Relaxed crystal structures

Li2RhGa (F-43m), relaxed in PBE:
{"group": "F-43m", "cell": {"a": 5.994}, "sites": [["Li", "4a", 0, 0, 0], ["Li", "4c", 0.25, 0.25, 0.25], ["Rh", "4b", 0.5, 0.5, 0.5], ["Ga", "4d", 0.75, 0.75, 0.75]]}

LiGaSi (F-43m), relaxed in PBE:
{"group": "F-43m", "cell": {"a": 5.905}, "sites": [["Si", "4a", 0, 0, 0], ["Li", "4d", 0.75, 0.75, 0.75], ["Ga", "4c", 0.25, 0.25, 0.25]]}

LiRhBe4 (F-43m), relaxed in PBE:
{"group": "F-43m", "cell": {"a": 6.094}, "sites": [["Rh", "4a", 0, 0, 0], ["Li", "4c", 0.25, 0.25, 0.25], ["Be", "16e", 0.6255, 0.6255, 0.6255]]}

RhBe4Ga (F-43m), relaxed in PBE:
{"group": "F-43m", "cell": {"a": 6.141}, "sites": [["Rh", "4a", 0, 0, 0], ["Ga", "4c", 0.25, 0.25, 0.25], ["Be", "16e", 0.6255, 0.6255, 0.6255]]}

Rh2Be15Ga2 (P-6m2), relaxed in PBE:
{"group": "P-6m2", "cell": {"a": 4.293, "c": 11.069}, "sites": [["Rh", "2g", 0, 0, 0.2015], ["Ga", "2h", "1/3", "2/3", 0.126], ["Be", "3j", 0.8331, 0.1669, 0], ["Be", "2i", "2/3", "1/3", 0.1647], ["Be", "6n", 0.5017, 0.4983, 0.3283], ["Be", "2g", 0, 0, 0.4059], ["Be", "1d", "1/3", "2/3", 0.5], ["Be", "1f", "2/3", "1/3", 0.5]]}

Li2Rh2Be15 (P-6m2), relaxed in PBE:
{"group": "P-6m2", "cell": {"a": 4.202, "c": 11.3}, "sites": [["Rh", "2g", 0, 0, 0.1843], ["Be", "2h", "1/3", "2/3", 0.1214], ["Be", "3j", 0.8371, 0.1629, 0], ["Be", "2i", "2/3", "1/3", 0.1517], ["Be", "6n", 0.4991, 0.5009, 0.3049], ["Be", "2g", 0, 0, 0.3963], ["Li", "1d", "1/3", "2/3", 0.5], ["Li", "1f", "2/3", "1/3", 0.5]]}

Rh2Be17 (P-6m2), relaxed in PBE:
{"group": "P-6m2", "cell": {"a": 4.171, "c": 10.792}, "sites": [["Rh", "2g", 0, 0, 0.1959], ["Be", "2h", "1/3", "2/3", 0.1198], ["Be", "3j", 0.8368, 0.1632, 0], ["Be", "2i", "2/3", "1/3", 0.1584], ["Be", "6n", 0.4995, 0.5005, 0.3203], ["Be", "2g", 0, 0, 0.4042], ["Be", "1d", "1/3", "2/3", 0.5], ["Be", "1f", "2/3", "1/3", 0.5]]}

LiRhBe8 (P-6m2), relaxed in PBE:
{"group": "P-6m2", "cell": {"a": 4.234, "c": 11.722}, "sites": [["Rh", "2g", 0, 0, 0.1924], ["Be", "2h", "1/3", "2/3", 0.1691], ["Be", "3j", 0.8352, 0.1648, 0], ["Be", "1c", "1/3", "2/3", 0], ["Be", "2i", "2/3", "1/3", 0.1592], ["Be", "6n", 0.5002, 0.4998, 0.3164], ["Be", "2g", 0, 0, 0.4004], ["Li", "1d", "1/3", "2/3", 0.5], ["Li", "1f", "2/3", "1/3", 0.5]]}

Li2Rh2Be15 (R-3m), relaxed in PBE:
{"group": "R-3m", "cell": {"a": 7.615, "c": 11.132}, "sites": [["Li", "6c", 0, 0, 0.3521], ["Rh", "6c", 0, 0, 0.1098], ["Be", "9d", 0.5, 0, 0.5], ["Be", "18f", 0.2982, 0, 0], ["Be", "18h", 0.4993, 0.5007, 0.1597]]}
